Relaxed structures from a DFT study of a Si dangling bond (backed by three Si) near the interface of SiO2 on Si(001) under 1.5% biaxial compression

They can include metastable forms and reference structures, such as a clean host or a free molecule. Learned potentials proposed many of the starting structures, and made any amorphous part.

A periodic cell (H11O138Si266, charge +1), relaxed in HSE06:
415
Lattice="10.7253 10.7253 0 -10.7253 10.7253 0 0.5164 0.1638 30.357" pbc="T T T"
O -7.929 8.059 0.16
O 2.784 8.06 0.159
O -2.523 2.662 0.251
O -2.534 13.397 0.26
Si 1.625 6.983 0.617
Si -6.815 9.172 0.634
Si 3.865 9.201 0.61
Si -6.354 14.807 0.63
Si 4.368 14.754 0.605
Si 1.661 17.694 0.612
Si -9.463 11.971 0.705
Si 1.274 12.003 0.711
Si -1.411 3.728 0.829
Si -3.382 7.246 0.794
Si -1.718 8.961 0.775
Si -3.573 12.237 0.8
Si 7.148 12.248 0.779
Si -1.39 14.422 0.82
Si -1.654 19.721 0.784
Si -3.32 18.017 1.208
Si 2.778 5.321 1.869
Si 2.806 16.03 1.859
Si -2.511 5.428 2.006
Si -5.218 8.077 1.982
Si 0.094 8.081 2.002
Si 5.413 8.081 2.025
Si -7.929 10.749 1.979
Si 2.788 10.764 1.992
Si 0.13 18.793 2.003
Si 8.198 10.687 2.139
Si -5.142 13.435 2.068
Si 5.602 13.443 2.074
Si -2.503 16.062 2.094
Si 0.07 2.582 2.183
Si -2.536 10.67 2.152
Si 0.058 13.287 2.211
Si -6.558 6.643 3.294
Si 4.122 6.625 3.338
Si 1.49 14.741 3.349
Si 1.48 4.02 3.361
Si -3.836 4.092 3.432
Si -1.146 6.684 3.423
Si -9.268 9.425 3.387
Si 1.442 9.42 3.381
Si -6.567 12.082 3.362
Si 4.172 12.087 3.358
Si -1.139 17.436 3.441
Si -3.984 9.411 3.462
Si 6.776 9.404 3.458
Si -3.874 14.764 3.485
Si -1.231 11.965 3.573
Si 9.518 11.98 3.557
Si -7.904 8.014 4.684
Si -2.562 8.035 4.75
Si 2.797 8.026 4.706
Si -7.907 13.415 4.749
Si 2.823 13.412 4.75
Si -2.55 2.691 4.806
Si 0.169 5.342 4.79
Si -5.241 5.379 4.772
Si -5.281 10.76 4.817
Si 5.441 10.755 4.814
Si -2.555 13.39 4.845
Si 0.177 16.048 4.792
Si -5.253 16.1 4.796
Si -2.556 18.763 4.78
Si -10.564 10.677 4.87
Si 0.159 10.674 4.875
Si -3.893 6.711 6.149
Si 1.494 6.702 6.142
Si -6.613 9.362 6.126
Si 4.114 9.36 6.131
Si 4.157 14.752 6.137
Si 1.503 17.433 6.126
Si -1.182 4.006 6.162
Si -1.233 9.343 6.178
Si -9.235 12.075 6.163
Si -3.921 12.073 6.194
Si 1.492 12.074 6.161
Si 6.823 12.083 6.165
Si -6.581 14.745 6.155
Si -1.186 14.728 6.17
Si -3.898 17.432 6.163
Si -1.222 20.081 6.19
Si 0.14 2.668 7.546
Si -2.546 5.349 7.507
Si 2.821 5.37 7.535
Si 0.129 8.014 7.523
Si -5.247 8.054 7.515
Si 5.478 8.057 7.525
Si -7.924 10.708 7.523
Si -2.559 10.719 7.538
Si 2.804 10.713 7.525
Si 8.166 10.732 7.536
Si -5.244 13.423 7.546
Si 0.144 13.39 7.549
Si 5.485 13.419 7.529
Si -2.544 16.075 7.518
Si 2.824 16.091 7.522
Si 0.139 18.737 7.521
Si 1.484 4.014 8.899
Si -1.201 6.671 8.888
Si 4.158 6.71 8.919
Si -3.918 9.395 8.902
Si 1.453 9.371 8.893
Si 6.811 9.403 8.901
Si -6.588 12.067 8.88
Si -1.219 12.058 8.921
Si 4.143 12.07 8.876
Si 9.509 12.063 8.923
Si -3.881 14.748 8.909
Si 1.488 14.741 8.896
Si 6.846 14.745 8.899
Si -1.196 17.401 8.889
Si 4.157 17.436 8.91
Si 1.454 20.098 8.896
Si -2.563 8.019 10.223
Si -2.56 18.749 10.222
Si 0.139 5.336 10.267
Si 2.797 8.054 10.286
Si 0.127 10.707 10.28
Si -5.258 10.761 10.265
Si 5.468 10.764 10.265
Si -7.898 13.405 10.275
Si -2.559 13.406 10.304
Si 2.831 13.406 10.272
Si 8.165 13.408 10.303
Si -5.211 16.092 10.282
Si 0.142 16.061 10.265
Si 5.513 16.088 10.273
Si 2.799 18.777 10.284
Si 0.125 21.432 10.281
Si -3.868 6.702 11.643
Si 1.481 6.661 11.644
Si -1.251 9.348 11.604
Si -6.597 9.436 11.636
Si 4.128 9.439 11.636
Si 9.476 9.35 11.607
Si -9.235 12.054 11.63
Si 1.492 12.055 11.626
Si 4.182 14.745 11.65
Si -3.864 17.433 11.645
Si 1.482 17.387 11.643
Si -1.193 4.02 11.662
Si -3.955 12.098 11.672
Si 6.772 12.1 11.674
Si -6.545 14.744 11.652
Si -1.191 14.746 11.66
Si -5.228 8.09 12.944
Si 5.499 8.094 12.944
Si -2.638 10.668 12.946
Si 8.088 10.669 12.948
Si 0.165 2.661 12.996
Si -2.531 5.364 13.042
Si 2.87 5.358 13.033
Si 0.061 7.963 12.956
Si 0.167 13.386 12.993
Si -2.529 16.091 13.04
Si 2.871 16.083 13.031
Si 0.063 18.688 12.957
Si -7.918 10.757 13.065
Si 2.808 10.759 13.064
Si -5.254 13.454 13.123
Si 5.472 13.456 13.123
Si -1.275 12.014 14.214
Si 9.451 12.013 14.218
Si 4.226 6.781 14.349
Si 1.411 9.297 14.253
Si 1.412 20.021 14.256
Si 1.542 3.979 14.377
Si -3.947 9.371 14.406
Si 6.779 9.373 14.408
Si 1.543 14.704 14.374
Si 4.226 17.505 14.351
Si -1.22 6.689 14.462
Si -6.598 12.1 14.518
Si 4.127 12.102 14.517
Si -3.866 14.827 14.475
Si 6.86 14.825 14.478
Si -1.22 17.416 14.462
Si 0.004 10.59 15.544
Si 10.729 10.587 15.547
Si 0.207 5.318 15.725
Si 2.779 8.064 15.657
Si -2.489 13.359 15.675
Si 8.238 13.358 15.68
Si 0.209 16.044 15.72
Si 2.781 18.789 15.661
Si -5.024 5.683 15.815
Si 5.701 5.684 15.814
Si -2.596 8.058 15.809
Si 8.13 8.057 15.812
Si -5.241 10.727 15.834
Si 5.485 10.73 15.834
Si 2.997 2.906 15.92
Si 2.996 13.633 15.919
O -9.659 11.6 16.27
O 1.063 11.603 16.27
Si -0.783 3.609 16.928
Si -0.786 14.339 16.922
Si 4.169 4.55 17.024
Si 1.765 6.48 17.028
Si 4.17 15.274 17.026
Si 1.765 17.202 17.027
Si -6.806 9.498 17.076
Si 3.916 9.501 17.069
Si -1.453 9.606 17.072
Si 9.272 9.603 17.076
Si -3.591 11.864 17.089
Si 7.135 11.863 17.092
Si 0.802 1.987 17.419
O 2.318 2.574 17.433
Si 0.798 12.719 17.416
O 2.315 13.303 17.432
Si -3.917 7.028 17.46
Si 6.806 7.027 17.463
O 2.975 5.531 17.569
O -2.508 10.746 17.596
O 8.217 10.744 17.599
O 2.975 16.256 17.571
H -7.728 10.441 17.761
H 2.995 10.444 17.756
H -1.196 4.005 18.281
O -5.787 14.691 18.326
H -1.201 14.738 18.274
O 4.938 14.689 18.328
O 1.089 17.852 18.349
O 1.095 7.134 18.351
O -0.883 8.869 18.415
O -4.099 12.674 18.407
O 6.627 12.674 18.409
O -0.884 19.592 18.421
Si -5.459 8.415 18.602
Si 5.259 8.416 18.595
O 0.262 1.22 18.735
O 0.251 11.959 18.732
O -3.261 4.371 19.128
O -1.269 6.319 19.144
Si -0.234 7.569 19.135
Si -4.522 14.071 19.092
Si 6.206 14.072 19.092
O -3.263 15.094 19.136
Si -0.235 18.291 19.139
O -1.275 17.045 19.155
Si -2.841 5.931 19.339
Si -2.847 16.655 19.347
O -4.855 9.691 19.463
O 5.862 9.69 19.459
O -6.06 7.396 19.749
O 4.645 7.399 19.736
Si -0.017 1.242 20.322
Si -0.015 11.98 20.321
O 0.198 8.001 20.627
O -4.999 13.809 20.594
O 5.736 13.814 20.596
O 0.211 18.72 20.628
O -1.589 11.923 20.734
O 9.131 11.899 20.721
O 0.59 2.615 20.87
O -3.098 6.249 20.924
Si -5.212 10.269 20.939
Si 5.509 10.263 20.938
O -10.042 10.636 20.928
O 0.681 10.642 20.915
O 0.608 13.347 20.866
O -3.108 16.971 20.933
O -6.226 11.52 20.958
O 4.509 11.525 20.965
O 3.155 2.999 21.262
Si 4.447 7.543 21.343
O 3.17 13.728 21.281
Si -6.255 7.543 21.356
Si -6.13 13.057 21.454
Si 4.611 13.06 21.463
Si 0.042 9.305 21.562
O -3.853 10.778 21.62
O 6.873 10.752 21.622
Si 0.048 20.018 21.57
O 2.932 7.149 21.717
O 2.959 17.864 21.731
Si 1.673 3.309 21.828
O 1.435 4.92 21.752
O -5.925 9.074 21.765
O 4.786 9.07 21.758
O -1.549 9.534 21.78
O 9.181 9.515 21.783
Si 8.439 10.949 21.845
Si 1.683 14.036 21.837
O 1.443 15.648 21.769
Si -2.287 10.969 21.852
O -5.281 6.583 22.203
O 5.417 6.573 22.182
Si -3.781 6.029 22.38
Si -3.811 16.746 22.379
Si 2.237 6.013 22.622
Si 2.264 16.729 22.637
O -3.809 4.477 22.849
O -3.837 15.195 22.849
O 0.761 9.088 22.977
O -5.625 13.2 22.987
O 5.134 13.199 22.991
O 0.764 19.794 22.986
O 1.422 2.7 23.3
O -2.078 11.587 23.324
O 8.652 11.574 23.313
O 1.422 13.418 23.303
O 3.388 5.193 23.405
O 3.407 15.882 23.406
O -3.058 6.864 23.567
O -3.113 17.58 23.583
O 1.31 6.669 23.76
Si -4.623 14.16 23.82
Si 6.135 14.164 23.82
O 1.365 17.394 23.792
H 1.864 3.083 24.061
H 1.865 13.792 24.067
Si 0.66 8.071 24.215
Si 0.655 18.773 24.221
O -0.865 18.426 24.547
O -0.859 7.782 24.602
Si 7.996 11.876 24.746
O -3.612 13.234 24.66
O 7.153 13.244 24.659
Si -2.749 11.879 24.754
Si 3.842 5.032 24.932
O -5.464 15.006 24.915
O 5.292 15.005 24.917
Si 3.865 15.741 24.935
Si -2.285 17.832 24.944
Si -2.265 7.121 24.95
O -3.681 10.625 25.209
O 7.041 10.641 25.21
O 1.404 8.715 25.471
O 1.324 19.441 25.508
O 2.68 4.107 25.59
O 2.715 14.816 25.614
O 3.983 17.179 25.638
O -2.076 5.715 25.747
O 3.97 6.453 25.667
O -1.554 12.117 25.813
O 9.205 12.084 25.795
O -2.13 16.441 25.776
O -2.988 8.171 25.948
O 7.77 8.198 25.935
O 5.275 8.743 26.053
O -5.468 8.753 26.069
Si -3.989 9.405 26.226
Si 6.746 9.41 26.215
H -7.893 10.557 26.343
H 2.851 10.582 26.346
O 0.757 2.585 26.515
O 0.711 13.375 26.494
Si -6.321 7.548 26.746
Si 4.41 7.559 26.755
Si -8.646 9.374 26.765
Si 2.097 9.394 26.752
Si -0.753 2.168 26.947
Si 2.021 3.492 26.923
Si 2.016 14.209 26.929
Si -0.782 12.929 26.959
Si -1.886 5.13 27.242
O -1.544 3.546 27.261
O -1.591 14.295 27.303
Si -1.885 15.89 27.274
O 3.103 8.271 27.38
O 3.082 18.962 27.364
O -7.597 13.299 27.644
O -3.864 10.002 27.735
O 6.868 9.988 27.735
O 3.069 13.231 27.661
O 5.194 14.82 27.724
O 0.977 9.823 27.836
O -5.42 14.843 27.761
O 1.635 4.705 27.908
O -5.474 6.763 27.887
O 5.267 6.789 27.903
O 1.672 15.416 27.939
O -0.627 16.692 27.934
O 1.001 20.536 27.891
O -0.679 5.954 27.969
O 5.352 12.13 28.042
O -3.244 5.35 28.076
O -5.356 12.16 28.089
O -0.626 11.922 28.222
O 10.085 11.884 28.218
O -3.183 16.201 28.186
Si -6.167 13.523 28.343
Si 4.515 13.476 28.325
Si 5.915 16.111 28.407
Si -4.767 16.162 28.452
Si -4.619 10.92 28.825
Si 6.103 10.919 28.806
Si 0.573 5.449 28.862
Si 0.075 10.624 28.899
Si 10.776 10.596 28.915
Si 0.599 16.182 28.858
O 9.698 9.54 29.542
O 1.353 6.632 29.632
O -0.994 9.601 29.56
O -5.69 10.016 29.635
O 5.037 10.011 29.626
O 1.367 17.365 29.632
H -3.144 7.166 29.721
O 7.135 11.588 29.839
O 0.006 4.387 29.928
O -3.575 11.575 29.858
O -6.365 13.836 29.922
O 4.381 13.752 29.916
O -0.013 15.144 29.929
H 2.33 2.307 30.047
O 5.704 15.992 30.019
H 2.328 13.161 30.141
O -4.994 16.06 30.066
O -9.877 11.053 30.246
O 0.957 11.091 30.168

A periodic cell (H11O138Si266, net moment 1 μB), relaxed in HSE06:
415
Lattice="10.7253 10.7253 0 -10.7253 10.7253 0 0.5164 0.1638 30.357" pbc="T T T"
O -7.936 8.058 0.166
O 2.776 8.059 0.159
O -2.532 2.661 0.259
O -2.527 13.382 0.259
Si 1.63 6.978 0.622
Si -6.826 9.174 0.639
Si 3.893 9.168 0.634
Si -6.356 14.782 0.63
Si 4.366 14.757 0.619
Si 1.643 17.701 0.625
Si 1.274 1.272 0.724
Si 1.277 12.003 0.729
Si -1.418 3.722 0.837
Si -3.384 7.246 0.808
Si -1.717 8.958 0.789
Si -3.573 12.238 0.802
Si 7.15 12.237 0.796
Si -1.417 14.446 0.839
Si -1.724 19.661 0.766
Si -3.382 17.946 0.86
Si 2.785 5.314 1.87
Si 2.797 16.034 1.866
Si -2.513 5.426 2.016
Si -5.225 8.08 1.988
Si 0.099 8.078 2.009
Si 5.486 8.063 1.984
Si -7.93 10.754 1.991
Si 2.801 10.755 1.99
Si -2.516 16.13 2.039
Si 0.096 18.795 1.999
Si 8.189 10.658 2.136
Si -5.131 13.441 2.081
Si 5.597 13.437 2.081
Si 0.052 2.575 2.203
Si -2.535 10.672 2.157
Si 0.054 13.302 2.207
Si -6.563 6.645 3.299
Si 4.152 6.641 3.307
Si 1.478 4.018 3.361
Si -3.841 4.088 3.438
Si -1.145 6.683 3.428
Si -9.283 9.418 3.378
Si 1.449 9.423 3.383
Si 6.742 9.402 3.45
Si -6.561 12.084 3.367
Si 4.169 12.083 3.369
Si 1.485 14.745 3.36
Si -1.144 17.407 3.427
Si -3.984 9.413 3.465
Si -3.846 14.801 3.455
Si -1.225 11.973 3.572
Si 9.496 11.962 3.558
Si -7.911 8.02 4.684
Si 2.815 8.023 4.69
Si -2.564 18.758 4.746
Si -2.553 2.686 4.812
Si 0.173 5.343 4.794
Si -5.243 5.38 4.775
Si -2.562 8.036 4.752
Si -5.277 10.764 4.824
Si 5.455 10.759 4.818
Si -7.907 13.415 4.751
Si -2.553 13.41 4.829
Si 2.822 13.414 4.75
Si -5.248 16.104 4.78
Si 0.18 16.067 4.794
Si 0.16 10.676 4.872
Si 0.156 21.398 4.869
Si 1.505 6.708 6.134
Si -6.613 9.365 6.124
Si 4.118 9.366 6.125
Si -6.574 14.751 6.145
Si 4.155 14.752 6.141
Si 1.509 17.433 6.134
Si -1.182 4.005 6.161
Si -3.894 6.712 6.151
Si -1.231 9.347 6.177
Si -9.238 12.073 6.159
Si -3.912 12.087 6.186
Si 1.492 12.075 6.162
Si 6.816 12.09 6.176
Si -1.178 14.735 6.165
Si -3.894 17.437 6.15
Si -1.234 20.069 6.174
Si 0.141 2.668 7.545
Si -2.545 5.35 7.507
Si 2.826 5.372 7.529
Si 0.135 8.015 7.518
Si -5.247 8.057 7.515
Si 5.48 8.057 7.516
Si -7.925 10.71 7.522
Si -2.557 10.726 7.534
Si 2.804 10.711 7.523
Si 8.168 10.729 7.528
Si -5.243 13.427 7.54
Si 0.143 13.394 7.547
Si 5.486 13.427 7.536
Si -2.544 16.077 7.509
Si 2.829 16.097 7.528
Si 0.135 18.74 7.515
Si 1.487 4.016 8.894
Si -1.198 6.674 8.883
Si 4.161 6.713 8.914
Si -3.916 9.4 8.897
Si 1.454 9.374 8.892
Si 6.81 9.403 8.896
Si -6.587 12.07 8.875
Si -1.216 12.061 8.92
Si 4.142 12.071 8.875
Si 9.508 12.06 8.919
Si 1.489 14.743 8.894
Si -3.879 14.752 8.904
Si 6.846 14.751 8.903
Si -1.197 17.401 8.884
Si 4.162 17.438 8.915
Si 1.451 20.099 8.892
Si -2.561 8.022 10.218
Si -2.56 18.751 10.217
Si 0.141 5.337 10.263
Si 2.799 8.054 10.282
Si 0.127 10.708 10.28
Si -5.258 10.764 10.261
Si 5.469 10.765 10.261
Si -7.897 13.407 10.271
Si -2.559 13.408 10.301
Si 2.831 13.408 10.27
Si 8.166 13.408 10.3
Si -5.21 16.094 10.278
Si 0.142 16.064 10.262
Si 5.516 16.093 10.278
Si 2.798 18.779 10.281
Si 0.126 21.434 10.28
Si -3.864 6.707 11.644
Si 1.482 6.662 11.641
Si -1.25 9.349 11.603
Si -6.598 9.439 11.633
Si 4.129 9.44 11.633
Si 9.475 9.351 11.605
Si -9.234 12.056 11.627
Si 1.493 12.057 11.626
Si -6.544 14.746 11.648
Si 4.183 14.746 11.649
Si -3.864 17.435 11.642
Si 1.482 17.388 11.641
Si -1.192 4.021 11.659
Si -3.954 12.1 11.67
Si 6.772 12.1 11.671
Si -1.191 14.747 11.658
Si -5.227 8.094 12.942
Si 5.499 8.095 12.942
Si -2.637 10.669 12.945
Si 8.088 10.67 12.947
Si 0.166 2.662 12.993
Si -2.529 5.365 13.039
Si 2.87 5.359 13.03
Si 0.062 7.964 12.955
Si 0.167 13.388 12.992
Si -2.529 16.092 13.038
Si 2.871 16.084 13.03
Si 0.062 18.69 12.955
Si -7.918 10.759 13.063
Si 2.808 10.76 13.063
Si -5.254 13.455 13.12
Si 5.471 13.456 13.122
Si -1.273 12.014 14.214
Si 9.452 12.015 14.216
Si 4.227 6.782 14.347
Si 1.411 9.298 14.252
Si 4.227 17.507 14.349
Si 1.411 20.023 14.253
Si 1.542 3.98 14.374
Si -3.947 9.373 14.405
Si 6.778 9.374 14.406
Si 1.543 14.705 14.374
Si -1.219 6.69 14.461
Si -6.598 12.102 14.516
Si 4.127 12.102 14.517
Si -3.865 14.827 14.472
Si 6.86 14.827 14.475
Si -1.22 17.417 14.46
Si 0.003 10.589 15.543
Si 10.729 10.588 15.545
Si 0.208 5.318 15.722
Si 2.779 8.064 15.656
Si -2.489 13.359 15.674
Si 8.237 13.359 15.677
Si 0.208 16.045 15.72
Si 2.78 18.79 15.658
Si -5.025 5.683 15.813
Si 5.701 5.683 15.812
Si -2.597 8.057 15.809
Si 8.128 8.058 15.81
Si -5.241 10.729 15.833
Si 5.485 10.73 15.834
Si 2.996 2.907 15.919
Si 2.995 13.633 15.919
O -9.661 11.598 16.276
O 1.063 11.599 16.276
Si -0.785 3.612 16.925
Si -0.787 14.339 16.921
Si 4.169 4.55 17.022
Si 1.765 6.479 17.025
Si 4.169 15.275 17.023
Si 1.765 17.204 17.025
Si -6.806 9.499 17.072
Si 3.917 9.499 17.07
Si -1.455 9.605 17.07
Si 9.271 9.604 17.072
Si -3.591 11.864 17.087
Si 7.135 11.864 17.09
Si 0.8 1.991 17.419
O 2.316 2.577 17.433
Si 0.797 12.718 17.418
O 2.314 13.303 17.433
Si -3.92 7.027 17.461
Si 6.806 7.027 17.461
O 2.976 5.532 17.57
O -2.508 10.746 17.597
O 8.217 10.745 17.599
O 2.975 16.257 17.57
H -7.727 10.441 17.761
H 2.997 10.44 17.76
H -1.198 4.008 18.278
O 1.092 7.131 18.349
O -5.788 14.691 18.326
H -1.201 14.736 18.274
O 4.937 14.691 18.328
O 1.09 17.855 18.349
O -0.884 8.869 18.416
O -4.098 12.675 18.405
O 6.627 12.675 18.408
O -0.884 19.594 18.418
Si -5.464 8.413 18.6
Si 5.26 8.413 18.597
O 0.259 1.23 18.739
O 0.25 11.96 18.735
O -3.263 4.371 19.134
O -1.273 6.32 19.148
Si -0.235 7.568 19.134
Si -4.522 14.071 19.091
Si 6.204 14.072 19.091
O -3.264 15.095 19.136
Si -0.235 18.292 19.135
O -1.274 17.045 19.15
Si -2.845 5.931 19.343
Si -2.846 16.656 19.345
O -4.86 9.686 19.465
O 5.862 9.688 19.46
O -6.075 7.396 19.745
O 4.651 7.396 19.742
Si -0.017 1.246 20.325
Si -0.017 11.975 20.324
O 0.205 7.998 20.625
O -4.997 13.806 20.593
O 5.731 13.81 20.594
O 0.206 18.721 20.626
O -1.591 11.912 20.736
O 9.132 11.905 20.727
O 0.595 2.615 20.88
O -3.1 6.248 20.93
Si -5.213 10.26 20.943
Si 5.509 10.262 20.938
O -10.044 10.636 20.924
O 0.683 10.639 20.916
O 0.603 13.342 20.874
O -3.102 16.972 20.931
O -6.221 11.516 20.968
O 4.505 11.52 20.965
O 3.159 2.993 21.268
Si 4.456 7.539 21.349
O 3.165 13.723 21.279
Si -6.266 7.536 21.352
Si -6.124 13.054 21.459
Si 4.607 13.057 21.463
Si 0.049 9.299 21.565
O -3.85 10.76 21.623
O 6.872 10.757 21.619
Si 0.045 20.02 21.567
O 2.943 7.141 21.724
O 2.947 17.862 21.732
Si 1.679 3.306 21.839
O 1.44 4.918 21.763
O -5.929 9.064 21.766
O 4.79 9.068 21.761
O -1.542 9.524 21.784
O 9.178 9.518 21.779
Si 8.438 10.952 21.848
Si 1.68 14.032 21.841
O 1.439 15.643 21.766
Si -2.285 10.957 21.856
O -5.294 6.566 22.19
O 5.428 6.572 22.189
Si -3.793 6.022 22.382
Si -3.797 16.747 22.382
Si 2.248 6.007 22.634
Si 2.252 16.727 22.639
O -3.814 4.469 22.848
O -3.824 15.194 22.846
O 0.774 9.08 22.976
O -5.612 13.199 22.989
O 5.127 13.195 22.991
O 0.763 19.797 22.982
O 1.43 2.694 23.309
O -2.077 11.576 23.326
O 8.648 11.573 23.317
O 1.424 13.415 23.308
O 3.395 5.175 23.41
O 3.393 15.886 23.413
O -3.09 6.861 23.577
O -3.093 17.58 23.579
O 1.329 6.669 23.774
Si -4.608 14.16 23.822
Si 6.128 14.16 23.823
O 1.337 17.391 23.781
H 1.867 3.076 24.073
H 1.86 13.792 24.075
Si 0.657 8.064 24.217
Si 0.655 18.781 24.222
O -0.868 7.76 24.558
O -0.867 18.461 24.566
O -3.598 13.233 24.658
O 7.144 13.237 24.66
Si -2.743 11.872 24.759
Si 7.992 11.871 24.753
Si 3.853 5.027 24.939
Si -2.272 7.117 24.947
O -5.448 15.008 24.914
O 5.284 15.006 24.913
Si 3.855 15.739 24.942
Si -2.279 17.837 24.952
O -3.685 10.626 25.214
O 7.043 10.633 25.213
O 1.364 8.715 25.488
O 1.358 19.44 25.492
O 2.701 4.099 25.606
O 2.709 14.809 25.616
O 3.974 17.176 25.645
O -2.08 5.716 25.749
O 3.977 6.459 25.651
O -1.544 12.102 25.811
O 9.204 12.087 25.794
O -2.107 16.44 25.768
O -2.97 8.181 25.947
O 7.753 8.187 25.941
O -5.457 8.738 26.064
O 5.266 8.749 26.062
Si -3.986 9.402 26.231
Si 6.74 9.408 26.229
H -7.876 10.559 26.337
H 2.842 10.568 26.34
O 0.752 2.599 26.497
O 0.719 13.357 26.497
Si -6.32 7.544 26.752
Si 4.406 7.556 26.755
Si -8.636 9.381 26.762
Si 2.084 9.387 26.762
Si -0.752 2.173 26.947
Si 2.021 3.487 26.933
Si 2.013 14.205 26.939
Si -0.776 12.917 26.962
Si -1.886 5.132 27.246
O -1.551 3.547 27.256
O -1.584 14.284 27.286
Si -1.885 15.878 27.269
O 3.088 8.255 27.371
O 3.09 18.97 27.369
O -3.865 9.993 27.741
O 6.865 9.992 27.74
O 3.071 13.235 27.668
O -7.617 13.276 27.661
O -5.459 14.834 27.747
O 5.202 14.814 27.73
O 1.634 4.699 27.915
O -5.474 6.757 27.889
O 5.256 6.777 27.896
O 0.982 9.823 27.857
O 1.657 15.417 27.935
O -0.64 16.682 27.945
O 0.996 20.546 27.864
O -0.674 5.951 27.966
O -3.243 5.356 28.079
O -5.36 12.144 28.068
O 5.346 12.124 28.053
O -3.208 16.16 28.146
O -0.63 11.911 28.225
O 10.098 11.899 28.217
Si -6.176 13.503 28.342
Si 4.517 13.473 28.338
Si -4.784 16.144 28.442
Si 5.916 16.107 28.417
Si -4.625 10.916 28.829
Si 6.095 10.911 28.824
Si 0.571 5.445 28.871
Si 0.074 10.622 28.918
Si 10.798 10.612 28.916
Si 0.587 16.173 28.873
O 1.348 6.628 29.638
O -0.997 9.593 29.569
O 9.725 9.576 29.552
O -5.698 10.012 29.635
O 5.03 10.003 29.634
O 1.365 17.356 29.637
H -3.142 7.165 29.734
O 7.127 11.592 29.848
O -0.006 4.384 29.931
O -3.587 11.577 29.859
O -6.343 13.794 29.925
O 4.379 13.758 29.925
O -0.015 15.125 29.933
O -5.017 16.03 30.049
O 5.705 15.991 30.027
H 2.343 2.396 30.125
H 2.331 13.145 30.142
O -9.801 11.088 30.199
O 0.943 11.094 30.19
